Relaxed structures from a DFT study of P on Se's site at the coherent twin boundary on (111) in ZnSe (F-43m)

They can include metastable forms and reference structures, such as a clean host or a free molecule. Learned potentials proposed many of the starting structures, and made any amorphous part.

A guest at one site (PSe119Zn120, charge -1), relaxed in r2SCAN:
240
Lattice="12.0207 -6.9402 0 0 13.8803 0 0 0 32.7394" pbc="T T T"
Zn 6.01 -3.47 0.003
Zn 10.016 -3.47 0.001
Zn 0 -0.001 0.002
Zn 4.007 -0.001 0.002
Zn 8.013 0 0.003
Zn 2.004 3.47 0.002
Zn 6.012 3.47 0.001
Zn 10.018 3.47 0.003
Zn 0 6.939 0.003
Zn 4.007 6.939 0.003
Zn 8.015 6.94 0.003
Zn 2.004 10.408 0.001
Se 6.009 -3.469 2.447
Se 10.017 -3.47 2.443
Se 0.001 0.001 2.443
Se 4.006 0.001 2.443
Se 8.012 0 2.447
Se 2.004 3.468 2.443
Se 6.011 3.47 2.443
Se 10.019 3.471 2.447
Se 0.001 6.938 2.448
Se 4.007 6.938 2.448
Se 8.015 6.94 2.448
Se 2.004 10.409 2.443
Zn 8.015 -4.625 3.275
Zn 2.004 -1.157 3.284
Zn 6.005 -1.154 3.279
Zn 10.016 -1.158 3.275
Zn 0 2.313 3.284
Zn 4.007 2.313 3.284
Zn 8.013 2.315 3.276
Zn 2.004 5.777 3.279
Zn 6.012 5.782 3.276
Zn 10.022 5.786 3.279
Zn 0.002 9.253 3.275
Zn 4.005 9.253 3.276
Se 8.016 -4.627 5.718
Se 6.004 -1.153 5.721
Se 10.018 -1.158 5.718
Se 2.003 -1.14 5.712
Se 0.014 2.305 5.712
Se 3.992 2.305 5.712
Se 8.012 2.313 5.718
Se 2.003 5.777 5.721
Se 6.009 5.782 5.719
Se 10.024 5.787 5.721
Se 0.001 9.255 5.718
Se 4.006 9.255 5.719
Zn 8.009 -2.31 6.543
Zn 10.017 1.157 6.544
Zn 8.019 4.63 6.543
Zn 2.004 8.091 6.543
Zn 6.01 8.097 6.544
Zn 10.034 -5.772 6.555
Zn 3.989 -2.304 6.554
Zn 12.019 -2.334 6.554
Zn 5.993 1.168 6.554
Zn 4.008 4.607 6.555
Zn 0.018 11.576 6.555
Zn 2.003 1.157 6.711
Se 10.026 -5.768 9.004
Se 8.009 -2.31 8.998
Se 12.012 -2.328 9.004
P 2.003 1.157 9
Se 6.002 1.171 9.004
Se 10.017 1.157 8.999
Se 4.015 4.612 9.004
Se 8.018 4.63 8.998
Se 2.003 8.092 8.998
Se 6.01 8.098 8.999
Se 0.016 11.567 9.004
Se 3.99 11.568 9.004
Zn 8.023 -4.63 9.802
Zn 10.025 -1.163 9.802
Zn 5.993 -1.147 9.789
Zn 2.003 -0.998 9.758
Zn 0.138 2.235 9.758
Zn 3.869 2.234 9.757
Zn 8.004 2.31 9.802
Zn 2.003 5.764 9.789
Zn 6.002 5.778 9.802
Zn 10.033 5.794 9.788
Zn 0.001 9.264 9.802
Zn 4.005 9.264 9.802
Se 8.012 -4.623 12.265
Se 12.014 -4.623 12.256
Se 6.003 -1.152 12.259
Se 10.013 -1.156 12.265
Se 4.013 2.317 12.255
Se 8.015 2.317 12.265
Se 2.003 5.775 12.259
Se 6.014 5.784 12.265
Se 10.025 5.788 12.259
Se 0.002 9.251 12.265
Se 4.005 9.251 12.265
Se 2.003 12.717 12.256
Zn 6.007 -3.464 13.066
Zn 10.027 -3.475 13.069
Zn 0.018 0.01 13.063
Zn 3.989 0.011 13.063
Zn 8.007 0.001 13.066
Zn 2.003 3.449 13.062
Zn 6 3.465 13.069
Zn 10.02 3.476 13.066
Zn 0.003 6.935 13.066
Zn 4.003 6.935 13.066
Zn 8.02 6.941 13.066
Zn 2.003 10.422 13.069
Se 6.009 -3.469 15.534
Se 10.015 -3.468 15.538
Se 0 0.001 15.536
Se 4.006 0 15.536
Se 8.012 0.001 15.534
Se 2.003 3.47 15.535
Se 6.013 3.472 15.538
Se 10.019 3.471 15.534
Se 0 6.938 15.534
Se 4.007 6.938 15.534
Se 8.015 6.941 15.534
Se 2.003 10.408 15.538
Zn 10.02 -5.783 16.344
Zn 4.005 -2.311 16.344
Zn 8.012 -2.312 16.344
Zn 2.003 1.157 16.345
Zn 6.007 1.157 16.344
Zn 10.017 1.157 16.341
Zn 0.001 4.624 16.344
Zn 4.006 4.624 16.344
Zn 8.015 4.628 16.344
Zn 2.003 8.095 16.344
Zn 6.01 8.097 16.341
Zn 0.002 11.57 16.344
Se 10.017 -5.783 18.809
Se 4.007 -2.314 18.809
Se 8.013 -2.313 18.809
Se 2.004 1.156 18.81
Se 6.011 1.157 18.809
Se 10.017 1.157 18.806
Se 0 4.627 18.809
Se 4.007 4.627 18.809
Se 8.015 4.627 18.809
Se 2.004 8.095 18.809
Se 6.011 8.097 18.806
Se 0 11.566 18.809
Zn 8.014 -4.627 19.621
Zn 2.004 -1.157 19.622
Zn 6.009 -1.156 19.622
Zn 10.017 -1.157 19.621
Zn 0 2.313 19.622
Zn 4.007 2.313 19.622
Zn 8.014 2.313 19.621
Zn 2.004 5.782 19.622
Zn 6.011 5.783 19.621
Zn 10.018 5.784 19.622
Zn 0 9.253 19.621
Zn 4.007 9.253 19.621
Se 8.014 -4.627 22.081
Se 2.004 -1.157 22.082
Se 6.01 -1.157 22.082
Se 10.017 -1.157 22.081
Se 0 2.313 22.082
Se 4.007 2.313 22.082
Se 8.014 2.313 22.081
Se 2.004 5.783 22.082
Se 6.011 5.783 22.081
Se 10.018 5.783 22.082
Se 0 9.253 22.081
Se 4.007 9.253 22.081
Zn 6.01 -3.471 22.904
Zn 10.017 -3.47 22.904
Zn 0 0 22.904
Zn 4.007 0 22.904
Zn 8.014 0 22.904
Zn 2.004 3.469 22.904
Zn 6.011 3.47 22.904
Zn 10.018 3.469 22.904
Zn 0 6.939 22.904
Zn 4.007 6.939 22.904
Zn 8.014 6.94 22.904
Zn 2.004 10.409 22.904
Se 6.011 -3.471 25.366
Se 10.017 -3.471 25.366
Se 0.001 -0.001 25.366
Se 4.007 -0.001 25.366
Se 8.014 -0.001 25.366
Se 2.004 3.469 25.366
Se 6.011 3.469 25.366
Se 10.018 3.469 25.366
Se 0 6.939 25.366
Se 4.008 6.939 25.366
Se 8.014 6.94 25.366
Se 2.004 10.409 25.366
Zn 8.014 -4.627 26.189
Zn 2.004 -1.158 26.189
Zn 6.011 -1.157 26.188
Zn 10.018 -1.157 26.189
Zn 0 2.313 26.189
Zn 4.008 2.313 26.189
Zn 8.015 2.313 26.189
Zn 2.004 5.783 26.188
Zn 6.011 5.783 26.189
Zn 10.018 5.783 26.188
Zn 0.001 9.252 26.189
Zn 4.007 9.252 26.189
Se 8.014 -4.627 28.64
Se 2.004 -1.158 28.639
Se 6.01 -1.157 28.639
Se 10.017 -1.157 28.64
Se 0 2.313 28.639
Se 4.008 2.313 28.639
Se 8.015 2.313 28.64
Se 2.004 5.782 28.639
Se 6.011 5.783 28.64
Se 10.018 5.783 28.639
Se 0 9.252 28.64
Se 4.007 9.252 28.64
Zn 10.017 -5.784 29.464
Zn 4.007 -2.314 29.464
Zn 8.014 -2.314 29.464
Zn 2.004 1.156 29.464
Zn 6.011 1.156 29.464
Zn 10.018 1.156 29.466
Zn 0 4.626 29.464
Zn 4.008 4.626 29.464
Zn 8.015 4.626 29.465
Zn 2.004 8.095 29.465
Zn 6.011 8.096 29.466
Zn 0 11.566 29.464
Se 10.017 -5.784 31.912
Se 4.007 -2.314 31.912
Se 8.013 -2.313 31.912
Se 2.004 1.156 31.911
Se 6.011 1.156 31.912
Se 10.018 1.156 31.914
Se 0 4.626 31.912
Se 4.008 4.626 31.912
Se 8.016 4.627 31.912
Se 2.004 8.095 31.912
Se 6.011 8.096 31.914
Se 0.001 11.566 31.912

A guest at one site (PSe119Zn120, charge -1), relaxed in r2SCAN:
240
Lattice="12.0207 -6.9402 0 0 13.8803 0 0 0 32.7394" pbc="T T T"
Zn 10.018 -3.468 0.004
Zn 0.005 0.003 0.008
Zn 4.007 0 0.013
Zn 8.009 0.003 0.008
Zn 12.019 -0.001 0.004
Zn 2.003 3.471 0.013
Zn 6.011 3.471 0.013
Zn 10.017 3.472 0.004
Zn 4.007 6.935 0.008
Zn 8.016 6.939 0.004
Zn 2.006 10.41 0.004
Zn 6.009 10.41 0.004
Se 6.009 -3.469 2.447
Se 10.019 -3.469 2.447
Se 4.007 0.016 2.443
Se 2.017 3.462 2.443
Se 5.997 3.462 2.443
Se 10.017 3.471 2.447
Se 0 6.939 2.447
Se 8.014 6.939 2.447
Se 2.005 10.411 2.447
Se 0.008 0.004 2.45
Se 8.007 0.004 2.45
Se 4.007 6.932 2.45
Zn 8.014 -4.627 3.266
Zn 10.01 -1.152 3.266
Zn 2.023 -1.15 3.278
Zn 5.991 -1.15 3.278
Zn 0.016 2.327 3.278
Zn 7.999 2.327 3.278
Zn 2 5.763 3.278
Zn 6.015 5.763 3.278
Zn 10.025 5.788 3.266
Zn 4.007 9.245 3.266
Zn 0 9.254 3.266
Zn 4.007 2.314 3.433
Se 8.014 -4.626 5.716
Se 10.02 -1.158 5.716
Se 1.997 -1.144 5.722
Se 6.017 -1.144 5.722
Se 0.008 2.302 5.722
P 4.007 2.314 5.715
Se 8.006 2.302 5.722
Se 2.018 5.783 5.722
Se 5.997 5.783 5.722
Se 10.015 5.782 5.716
Se 0 9.254 5.716
Se 4.007 9.257 5.716
Zn 10.027 -5.778 6.524
Zn 4.007 -2.296 6.512
Zn 8.005 -2.307 6.523
Zn 2.14 1.236 6.474
Zn 5.874 1.236 6.474
Zn 10.008 1.162 6.524
Zn 4.007 4.469 6.474
Zn 0.015 4.618 6.512
Zn 7.999 4.618 6.512
Zn 2.005 8.087 6.523
Zn 6.01 8.087 6.523
Zn 0.009 11.573 6.523
Se 10.018 -5.783 8.994
Se 4.007 -2.311 8.988
Se 8.013 -2.313 8.994
Se 2.003 1.156 8.982
Se 6.012 1.156 8.982
Se 10.017 1.158 8.994
Se 0.002 4.626 8.988
Se 4.007 4.628 8.982
Se 8.012 4.626 8.988
Se 2.004 8.096 8.994
Se 6.011 8.096 8.994
Se 0.001 11.567 8.994
Zn 8.014 -4.627 9.8
Zn 10.022 -1.159 9.796
Zn 2.006 -1.141 9.795
Zn 6.009 -1.141 9.795
Zn 0.014 2.308 9.795
Zn 4.007 2.314 9.786
Zn 8 2.308 9.795
Zn 2.016 5.774 9.795
Zn 5.998 5.774 9.795
Zn 10.013 5.781 9.796
Zn 0 9.254 9.8
Zn 4.007 9.259 9.796
Se 8.014 -4.627 12.265
Se 2.005 -1.158 12.264
Se 6.009 -1.158 12.264
Se 10.016 -1.156 12.263
Se 0 2.315 12.264
Se 4.007 2.314 12.263
Se 8.014 2.315 12.264
Se 2.002 5.783 12.264
Se 6.012 5.783 12.264
Se 10.018 5.784 12.263
Se 0 9.254 12.265
Se 4.007 9.253 12.263
Zn 6.01 -3.469 13.073
Zn 10.019 -3.469 13.073
Zn 0.003 0.002 13.071
Zn 4.007 0.004 13.072
Zn 8.011 0.002 13.071
Zn 2.007 3.468 13.072
Zn 6.007 3.468 13.072
Zn 10.016 3.471 13.073
Zn 0 6.939 13.073
Zn 4.007 6.937 13.071
Zn 8.014 6.939 13.073
Zn 2.005 10.411 13.073
Se 6.01 -3.471 15.537
Se 10.017 -3.469 15.537
Se 0 0 15.536
Se 4.007 0 15.537
Se 8.014 0 15.536
Se 2.003 3.47 15.537
Se 6.011 3.47 15.537
Se 10.018 3.471 15.537
Se -0.001 6.94 15.537
Se 4.007 6.94 15.536
Se 8.014 6.94 15.537
Se 2.004 10.41 15.537
Zn 10.018 -5.783 16.349
Zn 4.007 -2.313 16.35
Zn 8.013 -2.313 16.349
Zn 2.004 1.157 16.349
Zn 6.01 1.157 16.349
Zn 10.017 1.157 16.349
Zn 0 4.627 16.35
Zn 4.007 4.626 16.349
Zn 8.014 4.627 16.35
Zn 2.004 8.096 16.349
Zn 6.01 8.096 16.349
Zn 0.001 11.568 16.349
Se 10.017 -5.783 18.81
Se 4.007 -2.314 18.81
Se 8.014 -2.313 18.81
Se 2.003 1.157 18.81
Se 6.01 1.157 18.81
Se 10.017 1.157 18.81
Se 0 4.627 18.81
Se 4.007 4.627 18.81
Se 8.014 4.627 18.81
Se 2.003 8.097 18.81
Se 6.01 8.097 18.81
Se 0 11.567 18.81
Zn 8.014 -4.627 19.626
Zn 2.003 -1.157 19.627
Zn 6.01 -1.157 19.627
Zn 10.017 -1.157 19.627
Zn 0 2.313 19.627
Zn 4.007 2.313 19.626
Zn 8.014 2.313 19.627
Zn 2.003 5.783 19.627
Zn 6.01 5.783 19.627
Zn 10.017 5.784 19.627
Zn 0 9.254 19.626
Zn 4.007 9.253 19.627
Se 8.014 -4.627 22.082
Se 2.003 -1.157 22.082
Se 6.01 -1.157 22.082
Se 10.017 -1.157 22.082
Se 0 2.314 22.082
Se 4.007 2.313 22.082
Se 8.014 2.314 22.082
Se 2.003 5.784 22.082
Se 6.01 5.784 22.082
Se 10.017 5.784 22.082
Se 0 9.254 22.082
Se 4.007 9.253 22.082
Zn 6.01 -3.47 22.909
Zn 10.017 -3.47 22.909
Zn 0 0 22.909
Zn 4.007 0 22.909
Zn 8.013 0 22.908
Zn 2.003 3.47 22.909
Zn 6.01 3.47 22.909
Zn 10.017 3.47 22.909
Zn 0 6.94 22.909
Zn 4.007 6.94 22.908
Zn 8.014 6.94 22.909
Zn 2.003 10.41 22.909
Se 6.01 -3.471 25.366
Se 10.017 -3.47 25.366
Se 0 0 25.366
Se 4.007 0 25.366
Se 8.013 0 25.366
Se 2.003 3.47 25.366
Se 6.01 3.47 25.366
Se 10.018 3.47 25.366
Se 0 6.94 25.366
Se 4.007 6.94 25.366
Se 8.014 6.94 25.366
Se 2.003 10.41 25.366
Zn 8.014 -4.627 26.194
Zn 2.004 -1.157 26.193
Zn 6.01 -1.157 26.193
Zn 10.017 -1.156 26.193
Zn 0 2.314 26.193
Zn 4.007 2.313 26.193
Zn 8.014 2.314 26.193
Zn 2.003 5.784 26.193
Zn 6.011 5.784 26.193
Zn 10.018 5.784 26.193
Zn 0 9.254 26.194
Zn 4.007 9.253 26.193
Se 8.014 -4.627 28.642
Se 2.004 -1.157 28.639
Se 6.01 -1.157 28.639
Se 10.016 -1.156 28.64
Se 0 2.314 28.639
Se 4.007 2.313 28.639
Se 8.014 2.314 28.639
Se 2.003 5.783 28.639
Se 6.011 5.783 28.639
Se 10.019 5.784 28.64
Se 0 9.254 28.642
Se 4.007 9.252 28.64
Zn 10.018 -5.783 29.47
Zn 4.007 -2.315 29.468
Zn 8.013 -2.313 29.47
Zn 2.004 1.157 29.47
Zn 6.01 1.157 29.47
Zn 10.016 1.157 29.47
Zn -0.001 4.628 29.468
Zn 4.007 4.627 29.47
Zn 8.015 4.628 29.468
Zn 2.004 8.096 29.47
Zn 6.011 8.096 29.47
Zn 0.001 11.568 29.47
Se 10.019 -5.783 31.915
Se 4.007 -2.314 31.911
Se 8.013 -2.312 31.915
Se 2.005 1.158 31.911
Se 6.009 1.158 31.911
Se 10.016 1.157 31.915
Se -0.001 4.627 31.911
Se 4.007 4.625 31.911
Se 8.015 4.627 31.911
Se 2.004 8.095 31.915
Se 6.01 8.095 31.915
Se 0.002 11.568 31.915

A guest at one site (PSe119Zn120, charge -1), relaxed in r2SCAN:
240
Lattice="12.0207 -6.9402 0 0 13.8803 0 0 0 32.7394" pbc="T T T"
Zn 0.001 -0.001 -0.003
Zn 8.015 0 -0.003
Zn 4.008 6.939 -0.003
Se 6.011 -3.471 2.444
Se 10.018 -3.47 2.444
Se 0.001 0 2.445
Se 4.008 0 2.443
Se 8.014 0 2.445
Se 2.004 3.469 2.443
Se 6.011 3.469 2.443
Se 10.019 3.47 2.444
Se 0 6.94 2.444
Se 4.008 6.939 2.445
Se 8.015 6.94 2.444
Se 2.004 10.409 2.444
Zn 8.015 -4.627 3.273
Zn 2.005 -1.157 3.273
Zn 6.01 -1.158 3.273
Zn 10.018 -1.157 3.274
Zn 0.001 2.314 3.273
Zn 4.008 2.313 3.276
Zn 8.014 2.314 3.273
Zn 2.004 5.782 3.273
Zn 6.012 5.782 3.273
Zn 10.018 5.783 3.274
Zn 0.001 9.253 3.273
Zn 4.008 9.253 3.274
Se 8.014 -4.627 5.717
Se 2.004 -1.157 5.716
Se 6.01 -1.157 5.716
Se 10.018 -1.157 5.718
Se 0.001 2.313 5.716
Se 4.007 2.313 5.715
Se 8.014 2.313 5.716
Se 2.004 5.783 5.715
Se 6.011 5.782 5.715
Se 10.017 5.783 5.718
Se 0.001 9.253 5.717
Se 4.008 9.254 5.718
Zn 10.019 -5.783 6.552
Zn 4.007 -2.312 6.556
Zn 8.013 -2.313 6.552
Zn 2.005 1.157 6.561
Zn 6.01 1.157 6.561
Zn 10.016 1.157 6.552
Zn 0.002 4.625 6.556
Zn 4.007 4.625 6.561
Zn 8.013 4.625 6.556
Zn 2.004 8.095 6.552
Zn 6.011 8.095 6.552
Zn 0.002 11.568 6.552
Se 10.018 -5.784 9.001
Se 4.007 -2.306 9.003
Se 8.014 -2.313 9
Se 2.017 1.164 8.996
Se 5.997 1.164 8.996
Se 10.016 1.156 9.001
Se 0.007 4.623 9.003
Se 4.007 4.611 8.996
Se 8.007 4.623 9.003
Se 2.004 8.096 9
Se 6.009 8.096 9
Se 0 11.568 9
Zn 8.014 -4.627 9.822
Zn 10.024 -1.161 9.821
Zn 2 -1.137 9.834
Zn 6.014 -1.137 9.834
Zn 0.016 2.3 9.834
Zn 7.998 2.3 9.834
Zn 2.023 5.776 9.834
Zn 5.991 5.776 9.834
Zn 10.01 5.779 9.821
Zn 0 9.253 9.822
Zn 4.007 9.261 9.821
Zn 4.007 2.313 9.987
Se 8.014 -4.627 12.271
Se 2.018 -1.156 12.277
Se 5.996 -1.156 12.277
Se 10.014 -1.155 12.27
Se 0.007 2.325 12.277
P 4.007 2.313 12.27
Se 8.005 2.325 12.277
Se 1.997 5.77 12.277
Se 6.016 5.77 12.277
Se 10.02 5.785 12.271
Se -0.001 9.253 12.271
Se 4.006 9.25 12.27
Zn 4.007 0.158 13.023
Zn 2.14 3.39 13.024
Zn 5.873 3.391 13.024
Zn 6.009 -3.46 13.072
Zn 10.027 -3.475 13.073
Zn 0.015 0.008 13.062
Zn 7.999 0.009 13.062
Zn 10.007 3.466 13.073
Zn 0.009 6.933 13.072
Zn 4.007 6.923 13.062
Zn 8.005 6.934 13.072
Zn 2.004 10.421 13.073
Se 10.015 -3.467 15.537
Se 0.006 0.004 15.532
Se 4.006 -0.007 15.524
Se 8.006 0.004 15.532
Se 12.017 0 15.537
Se 1.997 3.474 15.524
Se 6.016 3.474 15.524
Se 10.018 3.473 15.537
Se 4.006 6.932 15.532
Se 8.017 6.94 15.537
Se 2.005 10.407 15.537
Se 6.008 10.407 15.537
Zn 10.023 -5.784 16.338
Zn 4.007 -2.301 16.34
Zn 8.01 -2.308 16.338
Zn 2.022 1.168 16.333
Zn 5.991 1.167 16.332
Zn 10.011 1.157 16.338
Zn 0.01 4.62 16.34
Zn 4.006 4.605 16.333
Zn 8.003 4.621 16.34
Zn 2.006 8.091 16.338
Zn 6.007 8.091 16.338
Zn 0.003 11.572 16.338
Se 10.019 -5.783 18.806
Se 8.012 -2.313 18.806
Se 12.018 -2.312 18.809
Se 2.004 1.157 18.806
Se 6.01 1.157 18.806
Se 10.015 1.157 18.806
Se 4.007 4.626 18.806
Se 8.016 4.628 18.809
Se 2.003 8.095 18.806
Se 6.01 8.095 18.806
Se 0.001 11.568 18.806
Se 4.007 11.564 18.809
Zn 8.014 -4.627 19.613
Zn 2.005 -1.154 19.615
Zn 6.008 -1.154 19.615
Zn 10.016 -1.156 19.616
Zn 0.003 2.314 19.615
Zn 4.007 2.313 19.615
Zn 8.01 2.314 19.615
Zn 2.005 5.78 19.615
Zn 6.009 5.78 19.615
Zn 10.019 5.784 19.616
Zn 0 9.253 19.613
Zn 4.007 9.252 19.616
Se 8.014 -4.627 22.078
Se 2.004 -1.157 22.08
Se 6.01 -1.157 22.08
Se 10.016 -1.156 22.08
Se 0 2.313 22.08
Se 4.007 2.313 22.08
Se 8.014 2.313 22.08
Se 2.003 5.783 22.08
Se 6.011 5.783 22.08
Se 10.019 5.784 22.08
Se 0 9.253 22.078
Se 4.007 9.252 22.08
Zn 6.01 -3.471 22.897
Zn 10.017 -3.47 22.897
Zn 0.001 0 22.898
Zn 4.007 0 22.898
Zn 8.013 0 22.899
Zn 2.004 3.47 22.898
Zn 6.01 3.47 22.898
Zn 10.018 3.47 22.897
Zn 0 6.94 22.897
Zn 4.007 6.939 22.899
Zn 8.014 6.94 22.897
Zn 2.004 10.41 22.897
Se 6.011 -3.471 25.364
Se 10.018 -3.47 25.364
Se 0.001 0 25.364
Se 4.007 -0.001 25.364
Se 8.014 0 25.365
Se 2.004 3.47 25.364
Se 6.011 3.47 25.364
Se 10.018 3.47 25.364
Se 0 6.94 25.363
Se 4.008 6.939 25.364
Se 8.015 6.94 25.364
Se 2.004 10.41 25.364
Zn 8.014 -4.627 26.183
Zn 2.004 -1.157 26.183
Zn 6.011 -1.157 26.183
Zn 10.018 -1.157 26.182
Zn 0.001 2.313 26.183
Zn 4.008 2.313 26.183
Zn 8.015 2.313 26.183
Zn 2.004 5.783 26.183
Zn 6.011 5.783 26.183
Zn 10.018 5.783 26.182
Zn 0.001 9.253 26.183
Zn 4.008 9.253 26.182
Se 8.015 -4.627 28.638
Se 2.004 -1.157 28.638
Se 6.011 -1.157 28.638
Se 10.018 -1.157 28.638
Se 0.001 2.313 28.638
Se 4.008 2.313 28.638
Se 8.015 2.313 28.638
Se 2.004 5.783 28.638
Se 6.011 5.783 28.638
Se 10.018 5.783 28.638
Se 0.001 9.253 28.638
Se 4.008 9.253 28.638
Zn 10.018 -5.784 29.459
Zn 4.008 -2.314 29.459
Zn 8.015 -2.314 29.459
Zn 2.004 1.156 29.459
Zn 6.011 1.156 29.459
Zn 10.018 1.156 29.459
Zn 0.001 4.626 29.459
Zn 4.008 4.626 29.459
Zn 8.015 4.626 29.459
Zn 2.004 8.096 29.459
Zn 6.011 8.096 29.459
Zn 0.001 11.566 29.459
Se 10.019 -5.784 31.911
Se 4.008 -2.314 31.911
Se 8.015 -2.314 31.911
Se 2.004 1.156 31.91
Se 6.011 1.156 31.91
Se 10.018 1.156 31.911
Se 0.001 4.626 31.91
Se 4.008 4.626 31.91
Se 8.015 4.626 31.911
Se 2.004 8.096 31.911
Se 6.011 8.096 31.911
Se 0.001 11.566 31.911
Zn 6.011 -3.471 32.736
Zn 10.018 -3.47 32.736
Zn 4.008 -0.001 32.736
Zn 2.004 3.47 32.736
Zn 6.011 3.47 32.736
Zn 10.019 3.47 32.736
Zn 0.001 6.94 32.736
Zn 8.015 6.94 32.736
Zn 2.005 10.409 32.736
